Relaxed structures from a DFT study of a vacancy of N in free-standing monolayer ZrNCl (β)

They can include metastable forms and reference structures, such as a clean host or a free molecule. Learned potentials proposed many of the starting structures, and made any amorphous part.

A slab (Cl54N53Zr54, charge -1, net moment 2 μB), relaxed in r2SCAN+rVV10:
161
Lattice="16.2167 9.3627 0 -16.2167 9.3627 0 0 0 22" pbc="T T F"
Cl -3.59 2.079 7.901
Cl -0.016 2.09 7.856
Cl 3.62 2.09 7.856
Cl -9.016 5.21 7.896
Cl -5.402 5.2 7.895
Cl -1.793 5.191 7.901
Cl 1.801 5.154 7.916
Cl 5.397 5.191 7.901
Cl 9.007 5.2 7.895
Cl -10.852 8.346 7.915
Cl -7.218 8.324 7.896
Cl -3.602 8.319 7.895
Cl 0.004 8.312 7.896
Cl 3.6 8.313 7.896
Cl 7.206 8.32 7.895
Cl 10.822 8.325 7.896
Cl 14.456 8.347 7.916
Cl -9.023 11.442 7.901
Cl -5.409 11.444 7.895
Cl -1.8 11.446 7.895
Cl 1.802 11.446 7.895
Cl 5.403 11.446 7.895
Cl 9.013 11.444 7.895
Cl -3.597 14.573 7.896
Cl 0.005 14.577 7.901
Cl 3.598 14.578 7.901
Cl 1.802 17.667 7.855
Zr 1.802 1.04 9.567
Zr -1.795 1.043 9.724
Zr -7.207 4.161 9.713
Zr -3.605 4.162 9.713
Zr 0.001 4.154 9.725
Zr 3.602 4.154 9.724
Zr 7.209 4.162 9.712
Zr -12.618 7.287 9.724
Zr -9.008 7.282 9.716
Zr -5.405 7.282 9.713
Zr -1.801 7.281 9.714
Zr 1.802 7.284 9.716
Zr 5.405 7.281 9.713
Zr 9.009 7.282 9.713
Zr 12.612 7.282 9.716
Zr -10.818 10.406 9.724
Zr -7.209 10.403 9.713
Zr -3.604 10.403 9.712
Zr 0 10.404 9.713
Zr 3.604 10.404 9.713
Zr 7.208 10.403 9.712
Zr 10.813 10.403 9.714
Zr -5.406 13.524 9.713
Zr -1.801 13.526 9.713
Zr 1.802 13.522 9.712
Zr 5.405 13.526 9.713
Zr 0.005 16.65 9.724
N 0.078 0.045 10.198
N 1.802 3.031 10.199
N -5.402 3.121 10.156
N -1.792 3.116 10.161
N 5.396 3.116 10.161
N -10.818 6.249 10.156
N -7.207 6.242 10.156
N -3.602 6.239 10.156
N 0.003 6.232 10.157
N 3.601 6.232 10.157
N 7.206 6.239 10.156
N 10.811 6.242 10.156
N -12.69 9.408 10.198
N -9.019 9.365 10.156
N -5.407 9.363 10.155
N -1.801 9.361 10.155
N 1.802 9.363 10.156
N 5.405 9.362 10.155
N 9.011 9.363 10.155
N 12.623 9.365 10.157
N -7.211 12.484 10.156
N -3.603 12.485 10.155
N 0.002 12.487 10.156
N 3.602 12.487 10.156
N 7.207 12.485 10.155
N -1.795 15.612 10.157
N 1.802 15.616 10.161
N -7.204 4.159 11.878
N -3.593 4.156 11.878
N 0.014 4.167 11.88
N 3.589 4.167 11.88
N 7.197 4.155 11.878
N -12.601 7.292 11.88
N -9.006 7.281 11.88
N -5.402 7.28 11.878
N -1.8 7.282 11.88
N 1.802 7.286 11.88
N 5.404 7.283 11.879
N 9.006 7.28 11.878
N 12.61 7.281 11.88
N -10.813 10.388 11.88
N -7.208 10.402 11.88
N -3.604 10.403 11.878
N 0 10.408 11.878
N 3.604 10.408 11.878
N 7.208 10.403 11.878
N 10.812 10.402 11.88
N 14.417 10.388 11.881
N -5.41 13.522 11.878
N -1.803 13.525 11.879
N 1.802 13.536 11.878
N 5.406 13.525 11.879
N -0.012 16.655 11.88
Zr -5.403 3.119 12.32
Zr -1.801 3.121 12.316
Zr 5.405 3.121 12.316
Zr 1.802 3.151 12.311
Zr -10.801 6.237 12.324
Zr -7.202 6.239 12.321
Zr -3.601 6.241 12.32
Zr 7.205 6.241 12.32
Zr 10.805 6.239 12.321
Zr 0.001 6.253 12.324
Zr 3.603 6.254 12.324
Zr -12.587 9.348 12.311
Zr 16.191 9.348 12.311
Zr -9 9.357 12.324
Zr -5.403 9.361 12.321
Zr -1.801 9.366 12.321
Zr 1.802 9.369 12.321
Zr 5.405 9.366 12.321
Zr 9.007 9.361 12.321
Zr 12.603 9.357 12.324
Zr -7.21 12.482 12.32
Zr -3.606 12.482 12.321
Zr 0 12.486 12.32
Zr 3.604 12.486 12.32
Zr 7.21 12.483 12.321
Zr -1.812 15.599 12.324
Zr 1.802 15.606 12.316
Cl 0.101 2.023 14.068
Cl 3.505 2.023 14.068
Cl -3.577 2.076 14.139
Cl -9.007 5.201 14.141
Cl -5.396 5.197 14.139
Cl -1.784 5.181 14.139
Cl 1.802 5.2 14.144
Cl 5.388 5.182 14.139
Cl 9 5.196 14.139
Cl -10.813 8.324 14.145
Cl -7.206 8.321 14.141
Cl -3.6 8.319 14.14
Cl 0.001 8.325 14.141
Cl 3.603 8.325 14.141
Cl 7.204 8.319 14.14
Cl 10.81 8.321 14.141
Cl 14.417 8.324 14.145
Cl -14.415 8.439 14.068
Cl -9.036 11.439 14.139
Cl -5.41 11.442 14.14
Cl -1.8 11.448 14.14
Cl 5.404 11.448 14.14
Cl 9.014 11.442 14.14
Cl 1.802 11.454 14.139
Cl -3.606 14.564 14.141
Cl 0.009 14.589 14.139
Cl 3.595 14.589 14.139

A slab (Cl54N53Zr54, charge -2, net moment 1 μB), relaxed in r2SCAN+rVV10:
161
Lattice="16.2167 9.3627 0 -16.2167 9.3627 0 0 0 22" pbc="T T F"
Cl -0.014 2.091 7.85
Cl 3.618 2.092 7.849
Cl 1.802 17.667 7.847
Cl -3.591 2.081 7.892
Cl -9.014 5.209 7.886
Cl -5.402 5.201 7.888
Cl -1.793 5.193 7.893
Cl 1.802 5.155 7.907
Cl 5.397 5.193 7.893
Cl 9.007 5.201 7.887
Cl -10.848 8.346 7.907
Cl -7.215 8.325 7.888
Cl -3.602 8.32 7.885
Cl 0.004 8.313 7.888
Cl 3.6 8.313 7.888
Cl 7.206 8.321 7.885
Cl 10.82 8.325 7.888
Cl 14.453 8.347 7.908
Cl -9.021 11.444 7.891
Cl -5.408 11.445 7.888
Cl -1.8 11.446 7.887
Cl 1.802 11.445 7.885
Cl 5.404 11.446 7.887
Cl 9.013 11.445 7.887
Cl -3.598 14.572 7.886
Cl 0.004 14.576 7.893
Cl 3.6 14.576 7.892
Zr -14.414 10.397 9.572
Zr -1.799 1.045 9.729
Zr -7.209 4.163 9.718
Zr -3.603 4.16 9.718
Zr 0.006 4.156 9.729
Zr 3.598 4.155 9.729
Zr 7.209 4.161 9.717
Zr -12.62 7.288 9.727
Zr -9.007 7.279 9.72
Zr -5.402 7.284 9.717
Zr -1.802 7.283 9.718
Zr 1.803 7.281 9.721
Zr 5.406 7.283 9.718
Zr 9.006 7.284 9.718
Zr -10.813 10.408 9.728
Zr -7.211 10.405 9.718
Zr -3.603 10.401 9.717
Zr 0.002 10.406 9.717
Zr 3.602 10.405 9.717
Zr 7.208 10.402 9.717
Zr 10.815 10.405 9.719
Zr -5.404 13.526 9.718
Zr -1.804 13.528 9.718
Zr 1.802 13.52 9.717
Zr 5.408 13.528 9.718
Zr -3.605 16.642 9.721
Zr 0.008 16.653 9.728
N 0.066 0.051 10.189
N 1.801 3.022 10.195
N -5.406 3.126 10.154
N -1.785 3.121 10.158
N 5.39 3.123 10.157
N -7.2 6.244 10.153
N -3.602 6.235 10.154
N -0.001 6.237 10.155
N 3.606 6.235 10.154
N 7.204 6.235 10.154
N 10.805 6.246 10.153
N -10.821 6.254 10.153
N -12.676 9.41 10.187
N -9.017 9.359 10.153
N -5.41 9.367 10.153
N -1.796 9.364 10.153
N 1.801 9.358 10.154
N 5.401 9.366 10.153
N 9.015 9.365 10.153
N 12.619 9.359 10.154
N -7.206 12.487 10.153
N -3.603 12.481 10.153
N -0.003 12.49 10.153
N 3.608 12.488 10.153
N 7.206 12.481 10.153
N -1.79 15.615 10.153
N 1.8 15.608 10.156
N -7.199 4.158 11.883
N -3.593 4.161 11.882
N 0.015 4.165 11.885
N 3.59 4.166 11.885
N 7.196 4.161 11.882
N -12.595 7.292 11.882
N -9.006 7.286 11.883
N -5.405 7.278 11.882
N -1.795 7.282 11.884
N 1.802 7.29 11.884
N 5.401 7.28 11.884
N 9.01 7.279 11.883
N 12.609 7.286 11.884
N -10.816 10.384 11.883
N -7.201 10.401 11.884
N -3.603 10.409 11.882
N -0.003 10.405 11.882
N 3.608 10.406 11.882
N 7.206 10.409 11.882
N 10.806 10.4 11.884
N 14.421 10.385 11.884
N -5.413 13.52 11.882
N -1.797 13.524 11.884
N 1.801 13.542 11.881
N 5.402 13.522 11.883
N -0.017 16.654 11.883
Zr -5.401 3.119 12.317
Zr -1.801 3.119 12.312
Zr 1.803 3.147 12.309
Zr -10.799 6.237 12.319
Zr -7.204 6.239 12.318
Zr -3.6 6.244 12.317
Zr 7.205 6.244 12.317
Zr 10.808 6.238 12.318
Zr 0.003 6.253 12.321
Zr 3.602 6.253 12.321
Zr -12.596 9.35 12.302
Zr -8.999 9.361 12.319
Zr -5.401 9.361 12.318
Zr -1.803 9.366 12.318
Zr 1.803 9.372 12.318
Zr 5.407 9.365 12.318
Zr 9.004 9.361 12.318
Zr 12.604 9.361 12.32
Zr -10.811 12.481 12.311
Zr -7.212 12.482 12.317
Zr -3.605 12.486 12.318
Zr 0.002 12.486 12.317
Zr 3.601 12.487 12.317
Zr 7.21 12.486 12.318
Zr -1.814 15.6 12.32
Zr 1.802 15.612 12.309
Zr -0.017 18.712 12.303
Cl 0.103 2.022 14.072
Cl 3.503 2.022 14.073
Cl -3.576 2.077 14.15
Cl -5.396 5.197 14.148
Cl -1.783 5.181 14.148
Cl 5.387 5.181 14.147
Cl 9 5.197 14.148
Cl -10.815 8.325 14.149
Cl -7.205 8.322 14.15
Cl -14.414 8.438 14.079
Cl -9.036 11.44 14.149
Cl -5.41 11.443 14.149
Cl -1.8 11.449 14.149
Cl 5.404 11.449 14.149
Cl 9.014 11.443 14.149
Cl 0.01 14.591 14.146
Cl 3.595 14.591 14.146
Cl -9.007 5.202 14.152
Cl 1.802 5.198 14.153
Cl -3.599 8.32 14.152
Cl 0.002 8.325 14.15
Cl 3.603 8.325 14.151
Cl 7.203 8.32 14.151
Cl 10.809 8.322 14.15
Cl 14.419 8.325 14.15
Cl 1.802 11.454 14.15
Cl -3.606 14.565 14.152

A slab (Cl54N53Zr54, charge +2, net moment 1 μB), relaxed in HSE06:
161
Lattice="16.2183 9.3637 0 -16.2183 9.3637 0 0 0 22" pbc="T T F"
Cl -3.567 2.078 7.934
Cl -0.015 2.09 7.874
Cl 3.62 2.09 7.874
Cl -9.025 5.22 7.917
Cl -5.399 5.198 7.915
Cl -1.78 5.172 7.934
Cl 5.384 5.172 7.934
Cl 9.003 5.198 7.915
Cl -7.231 8.328 7.917
Cl -3.602 8.315 7.912
Cl 0.008 8.302 7.917
Cl 3.596 8.302 7.917
Cl 7.205 8.315 7.912
Cl 10.835 8.328 7.917
Cl -9.047 11.441 7.934
Cl -5.415 11.447 7.912
Cl 9.019 11.447 7.912
Cl -1.796 11.452 7.912
Cl 1.802 11.453 7.915
Cl 5.4 11.451 7.912
Cl -3.589 14.584 7.917
Cl 0.016 14.6 7.934
Cl 3.588 14.6 7.934
Cl 1.802 17.669 7.874
Cl 1.802 5.105 7.966
Cl -10.897 8.372 7.966
Cl 14.501 8.372 7.966
Zr 1.802 1.041 9.487
Zr -1.799 1.046 9.736
Zr -7.207 4.161 9.697
Zr -3.608 4.164 9.704
Zr -0.003 4.156 9.736
Zr 3.607 4.156 9.736
Zr 7.212 4.164 9.705
Zr -9.006 7.281 9.709
Zr -5.405 7.283 9.697
Zr -1.803 7.284 9.699
Zr 1.802 7.288 9.709
Zr 5.407 7.284 9.699
Zr 9.009 7.283 9.697
Zr 12.61 7.281 9.709
Zr -10.816 10.41 9.736
Zr -7.207 10.405 9.699
Zr -3.604 10.404 9.693
Zr 0 10.406 9.697
Zr 3.604 10.406 9.697
Zr 7.208 10.404 9.693
Zr 10.811 10.405 9.699
Zr -5.407 13.525 9.697
Zr -1.802 13.524 9.699
Zr 1.802 13.522 9.705
Zr 5.406 13.524 9.699
Zr 0.006 16.647 9.736
Zr 3.597 16.647 9.736
N -5.408 9.363 10.149
N -1.8 9.363 10.149
N 5.404 9.363 10.149
N 9.012 9.363 10.149
N -3.604 12.487 10.149
N 7.208 12.488 10.149
N -5.398 3.123 10.155
N -1.783 3.11 10.185
N 5.387 3.11 10.185
N -7.208 6.243 10.153
N -3.601 6.236 10.155
N 0.002 6.229 10.162
N 3.602 6.229 10.162
N 7.205 6.236 10.155
N 10.812 6.243 10.153
N -10.823 6.251 10.162
N -9.023 9.369 10.162
N 1.802 9.364 10.153
N 12.627 9.369 10.162
N -7.216 12.486 10.155
N 0.005 12.491 10.156
N 3.599 12.491 10.156
N -1.791 15.615 10.162
N 1.802 15.629 10.185
N 0.127 0.073 10.265
N 1.802 2.975 10.265
N -12.741 9.437 10.265
N -7.203 4.158 11.849
N -5.4 7.281 11.849
N 9.004 7.281 11.849
N -3.604 10.404 11.846
N -0.001 10.411 11.849
N 3.605 10.411 11.849
N 7.208 10.404 11.846
N -5.411 13.522 11.849
N -3.592 4.155 11.858
N 0.011 4.187 11.879
N 3.593 4.187 11.879
N 7.196 4.155 11.858
N -12.587 7.28 11.879
N -9.002 7.278 11.858
N -1.804 7.289 11.853
N 1.802 7.293 11.858
N 5.408 7.289 11.853
N 12.606 7.278 11.858
N -10.796 10.382 11.879
N -7.203 10.403 11.853
N 10.807 10.403 11.853
N 14.4 10.382 11.879
N -1.806 13.522 11.853
N 1.802 13.539 11.858
N 5.41 13.522 11.853
N -0.027 16.644 11.879
Zr -1.82 3.132 12.321
Zr 5.424 3.132 12.321
Zr 1.802 3.253 12.35
Zr -7.195 6.235 12.305
Zr -3.605 6.248 12.307
Zr 7.209 6.248 12.307
Zr 10.799 6.235 12.305
Zr -0.009 6.283 12.316
Zr 3.613 6.283 12.316
Zr -12.5 9.298 12.35
Zr 16.104 9.298 12.35
Zr -8.971 9.352 12.316
Zr -5.397 9.362 12.302
Zr -1.805 9.373 12.302
Zr 1.802 9.379 12.305
Zr 5.409 9.373 12.302
Zr 9.001 9.362 12.302
Zr 12.575 9.352 12.315
Zr -7.203 12.484 12.307
Zr -3.611 12.478 12.302
Zr -0.004 12.482 12.307
Zr 3.608 12.482 12.307
Zr 7.215 12.478 12.302
Zr 10.807 12.484 12.307
Zr -1.832 15.579 12.315
Zr 1.802 15.585 12.321
Zr 5.436 15.579 12.316
Cl 0.127 2.008 14.011
Cl 3.477 2.008 14.011
Cl -14.416 8.47 14.011
Cl -3.584 2.077 14.102
Cl -5.397 5.197 14.091
Cl -1.788 5.187 14.102
Cl 1.802 5.23 14.126
Cl 5.392 5.187 14.102
Cl 9.001 5.197 14.091
Cl -10.788 8.31 14.126
Cl -7.198 8.32 14.096
Cl -3.601 8.322 14.09
Cl -0.002 8.334 14.096
Cl 3.606 8.334 14.096
Cl 7.205 8.322 14.09
Cl 10.802 8.32 14.096
Cl 14.392 8.31 14.126
Cl -9.03 11.44 14.102
Cl -5.409 11.442 14.09
Cl -1.803 11.449 14.09
Cl 5.407 11.448 14.09
Cl 9.013 11.442 14.09
Cl 1.802 11.455 14.091
Cl -3.613 14.559 14.096
Cl 0.006 14.586 14.102
Cl 3.598 14.586 14.102
Cl 7.217 14.559 14.096

A slab (Cl54N53Zr54, charge +1), relaxed in HSE06:
161
Lattice="16.2183 9.3637 0 -16.2183 9.3637 0 0 0 22" pbc="T T F"
Cl -3.587 2.08 7.923
Cl -0.01 2.087 7.885
Cl 3.615 2.088 7.886
Cl 1.803 5.148 7.94
Cl -9.018 5.211 7.917
Cl -5.403 5.201 7.915
Cl -1.792 5.188 7.923
Cl 5.396 5.188 7.924
Cl 9.007 5.2 7.915
Cl -7.22 8.326 7.917
Cl -3.603 8.32 7.915
Cl 0.004 8.311 7.917
Cl 3.6 8.311 7.917
Cl 7.207 8.319 7.915
Cl 10.824 8.326 7.917
Cl -10.859 8.351 7.94
Cl 14.463 8.351 7.94
Cl -9.028 11.443 7.924
Cl -5.41 11.446 7.915
Cl -1.799 11.448 7.915
Cl 1.802 11.448 7.915
Cl 5.403 11.447 7.915
Cl 9.014 11.446 7.915
Cl -3.596 14.575 7.917
Cl 0.007 14.582 7.924
Cl 3.597 14.581 7.924
Cl 1.802 17.675 7.886
Zr 1.801 1.041 9.58
Zr -1.797 1.044 9.723
Zr -7.208 4.161 9.707
Zr -3.607 4.163 9.707
Zr -0.001 4.155 9.723
Zr 3.604 4.156 9.722
Zr 7.211 4.163 9.708
Zr -12.62 7.286 9.723
Zr -9.009 7.282 9.712
Zr -5.406 7.283 9.707
Zr -1.801 7.282 9.707
Zr 1.802 7.284 9.711
Zr 5.405 7.282 9.707
Zr 9.01 7.283 9.707
Zr 12.613 7.282 9.711
Zr -10.817 10.408 9.723
Zr -7.209 10.404 9.707
Zr -3.604 10.404 9.706
Zr 0 10.405 9.707
Zr 3.604 10.405 9.707
Zr 7.208 10.404 9.706
Zr 10.813 10.404 9.707
Zr -5.406 13.525 9.707
Zr -1.802 13.526 9.707
Zr 1.802 13.523 9.708
Zr 5.406 13.527 9.708
Zr 0.006 16.649 9.723
N 0.077 0.045 10.215
N 1.801 3.032 10.215
N -5.402 3.122 10.158
N -1.792 3.116 10.168
N 5.395 3.115 10.169
N -10.82 6.249 10.16
N -7.208 6.243 10.157
N -3.602 6.239 10.158
N 0.002 6.232 10.16
N 3.602 6.232 10.16
N 7.206 6.238 10.158
N 10.812 6.243 10.157
N -12.691 9.408 10.215
N -9.02 9.367 10.16
N -5.408 9.364 10.156
N -1.801 9.362 10.156
N 1.802 9.364 10.157
N 5.405 9.362 10.156
N 9.012 9.363 10.156
N 12.624 9.367 10.16
N -7.213 12.485 10.158
N -3.603 12.487 10.156
N 0.003 12.489 10.158
N 3.601 12.489 10.158
N 7.207 12.487 10.156
N -1.795 15.613 10.16
N 1.802 15.619 10.169
N -7.204 4.159 11.858
N -3.595 4.157 11.859
N 0.008 4.17 11.866
N 3.595 4.17 11.866
N 7.199 4.156 11.86
N -12.603 7.286 11.865
N -9.005 7.28 11.86
N -5.402 7.281 11.858
N -1.8 7.283 11.859
N 1.802 7.288 11.86
N 5.404 7.283 11.86
N 9.006 7.281 11.858
N 12.61 7.28 11.86
N -10.809 10.393 11.866
N -7.209 10.402 11.86
N -3.604 10.404 11.857
N 0 10.409 11.858
N 3.604 10.409 11.858
N 7.208 10.404 11.857
N 10.813 10.402 11.859
N 14.413 10.393 11.865
N -5.41 13.523 11.858
N -1.803 13.527 11.859
N 1.802 13.537 11.859
N 5.407 13.527 11.86
N -0.012 16.65 11.865
Zr -5.406 3.12 12.309
Zr -1.806 3.125 12.309
Zr 5.411 3.124 12.31
Zr 1.803 3.174 12.31
Zr -10.799 6.234 12.313
Zr -7.201 6.239 12.308
Zr -3.602 6.243 12.308
Zr 7.207 6.244 12.309
Zr 10.805 6.239 12.309
Zr 0 6.259 12.313
Zr 3.605 6.258 12.313
Zr -12.569 9.337 12.31
Zr 16.172 9.338 12.311
Zr -8.996 9.357 12.313
Zr -5.403 9.362 12.307
Zr -1.802 9.368 12.307
Zr 1.802 9.372 12.308
Zr 5.406 9.368 12.307
Zr 9.007 9.362 12.307
Zr 12.6 9.357 12.313
Zr -7.208 12.483 12.309
Zr -3.607 12.483 12.307
Zr -0.002 12.486 12.309
Zr 3.606 12.486 12.308
Zr 7.211 12.483 12.307
Zr -1.815 15.598 12.313
Zr 1.802 15.601 12.31
Cl 0.107 2.019 14.029
Cl 3.497 2.019 14.029
Cl -14.416 8.446 14.029
Cl -3.584 2.077 14.104
Cl -9.006 5.2 14.103
Cl -5.398 5.198 14.1
Cl -1.789 5.187 14.104
Cl 1.801 5.209 14.114
Cl 5.392 5.186 14.104
Cl 9.002 5.198 14.1
Cl -10.806 8.319 14.115
Cl -7.204 8.321 14.103
Cl -3.601 8.321 14.1
Cl 0 8.328 14.103
Cl 3.604 8.328 14.103
Cl 7.205 8.321 14.1
Cl 10.808 8.321 14.103
Cl 14.41 8.32 14.114
Cl -9.031 11.441 14.104
Cl -5.41 11.443 14.1
Cl -1.802 11.449 14.1
Cl 5.406 11.448 14.1
Cl 9.014 11.443 14.1
Cl 1.802 11.454 14.1
Cl -3.608 14.564 14.103
Cl 0.007 14.586 14.104
Cl 3.597 14.586 14.104

A slab (Cl54N53Zr54, charge +2, net moment 1 μB), relaxed in rev-vdW-DF2:
161
Lattice="16.242 9.3773 0 -16.242 9.3773 0 0 0 22" pbc="T T F"
Cl -3.574 2.08 7.919
Cl -0.024 2.098 7.853
Cl 3.632 2.097 7.853
Cl 1.804 5.115 7.949
Cl -9.038 5.227 7.902
Cl -5.407 5.205 7.901
Cl -1.784 5.181 7.919
Cl 5.393 5.181 7.919
Cl 9.016 5.205 7.901
Cl -7.241 8.34 7.902
Cl -3.607 8.327 7.898
Cl 0.007 8.314 7.902
Cl 3.602 8.314 7.902
Cl 7.216 8.327 7.898
Cl 10.85 8.34 7.902
Cl -10.909 8.383 7.949
Cl 14.519 8.382 7.949
Cl -9.059 11.457 7.919
Cl -5.423 11.463 7.898
Cl -1.799 11.467 7.898
Cl 1.805 11.469 7.9
Cl 5.408 11.467 7.898
Cl 9.032 11.463 7.898
Cl -3.595 14.604 7.902
Cl 0.014 14.62 7.918
Cl 3.596 14.62 7.918
Cl 1.804 17.686 7.852
Zr 1.804 1.042 9.466
Zr -1.799 1.046 9.727
Zr -7.218 4.167 9.689
Zr -3.612 4.169 9.696
Zr -0.001 4.16 9.727
Zr 3.61 4.16 9.727
Zr 7.221 4.169 9.696
Zr -12.64 7.296 9.726
Zr -9.02 7.292 9.701
Zr -5.413 7.293 9.689
Zr -1.806 7.294 9.691
Zr 1.805 7.297 9.7
Zr 5.415 7.294 9.691
Zr 9.022 7.293 9.689
Zr 12.63 7.292 9.7
Zr -10.834 10.424 9.727
Zr -7.218 10.42 9.691
Zr -3.609 10.419 9.685
Zr 0 10.42 9.689
Zr 3.61 10.42 9.689
Zr 7.219 10.419 9.685
Zr 10.827 10.42 9.691
Zr -5.415 13.544 9.689
Zr -1.805 13.544 9.691
Zr 1.805 13.542 9.696
Zr 5.414 13.544 9.691
Zr 0.007 16.674 9.727
N -5.416 9.376 10.147
N -1.803 9.376 10.147
N 5.412 9.376 10.147
N 9.026 9.376 10.147
N -3.609 12.506 10.147
N 7.219 12.506 10.147
N -5.406 3.126 10.154
N -1.787 3.115 10.181
N 5.396 3.115 10.181
N -3.606 6.245 10.154
N 0.002 6.236 10.16
N 3.607 6.236 10.159
N 7.216 6.244 10.154
N -10.84 6.261 10.159
N -7.219 6.252 10.151
N 10.829 6.252 10.151
N -9.038 9.383 10.16
N 1.805 9.377 10.151
N 12.647 9.383 10.159
N -7.226 12.504 10.154
N 0.005 12.509 10.153
N 3.605 12.509 10.153
N -1.793 15.638 10.159
N 1.805 15.65 10.18
N 0.13 0.075 10.261
N 1.805 2.975 10.262
N -12.763 9.452 10.261
N -7.214 4.164 11.862
N -3.598 4.161 11.87
N 0.01 4.19 11.889
N 3.599 4.19 11.889
N 7.207 4.161 11.87
N -12.608 7.291 11.888
N -9.016 7.289 11.869
N -5.408 7.291 11.862
N -1.805 7.298 11.865
N 1.805 7.303 11.869
N 5.415 7.298 11.865
N 9.018 7.291 11.861
N 12.625 7.289 11.869
N -10.814 10.399 11.889
N -7.214 10.418 11.865
N -3.609 10.419 11.858
N -0.001 10.426 11.861
N 3.61 10.425 11.861
N 7.219 10.419 11.858
N 10.824 10.417 11.865
N 14.423 10.399 11.888
N -5.419 13.541 11.861
N -1.808 13.542 11.864
N 5.418 13.542 11.865
N 1.805 13.559 11.869
N -0.025 16.668 11.888
Zr -1.821 3.136 12.338
Zr 5.431 3.135 12.338
Zr -7.206 6.244 12.324
Zr 10.816 6.244 12.324
Zr -3.61 6.256 12.325
Zr -0.008 6.289 12.334
Zr 3.617 6.289 12.334
Zr 7.219 6.256 12.325
Zr -8.987 9.365 12.334
Zr -5.405 9.375 12.321
Zr -1.807 9.386 12.321
Zr 1.805 9.392 12.323
Zr 5.416 9.386 12.321
Zr 9.015 9.375 12.321
Zr 12.596 9.365 12.334
Zr -7.214 12.502 12.325
Zr -3.616 12.497 12.321
Zr -0.004 12.5 12.325
Zr 3.613 12.5 12.325
Zr 7.225 12.497 12.321
Zr 10.824 12.502 12.325
Zr -1.833 15.603 12.333
Zr 1.804 15.61 12.337
Zr 5.443 15.603 12.334
Zr 1.805 3.247 12.361
Zr -12.528 9.317 12.361
Zr 16.137 9.317 12.36
Cl 0.122 2.014 14.036
Cl 3.488 2.014 14.036
Cl -14.438 8.476 14.036
Cl -3.589 2.078 14.126
Cl -5.405 5.204 14.116
Cl -1.79 5.195 14.126
Cl 1.804 5.237 14.148
Cl 5.399 5.195 14.126
Cl 9.014 5.204 14.116
Cl -10.805 8.322 14.147
Cl -7.209 8.331 14.121
Cl -3.605 8.334 14.115
Cl -0.001 8.347 14.121
Cl 3.611 8.347 14.121
Cl 7.215 8.334 14.115
Cl 10.818 8.331 14.121
Cl 14.415 8.322 14.147
Cl -9.044 11.456 14.126
Cl -5.417 11.458 14.115
Cl -1.805 11.466 14.115
Cl 1.805 11.472 14.115
Cl 5.415 11.465 14.115
Cl 9.027 11.458 14.115
Cl -3.618 14.58 14.121
Cl 0.005 14.607 14.125
Cl 3.604 14.607 14.125
Cl 7.227 14.58 14.121
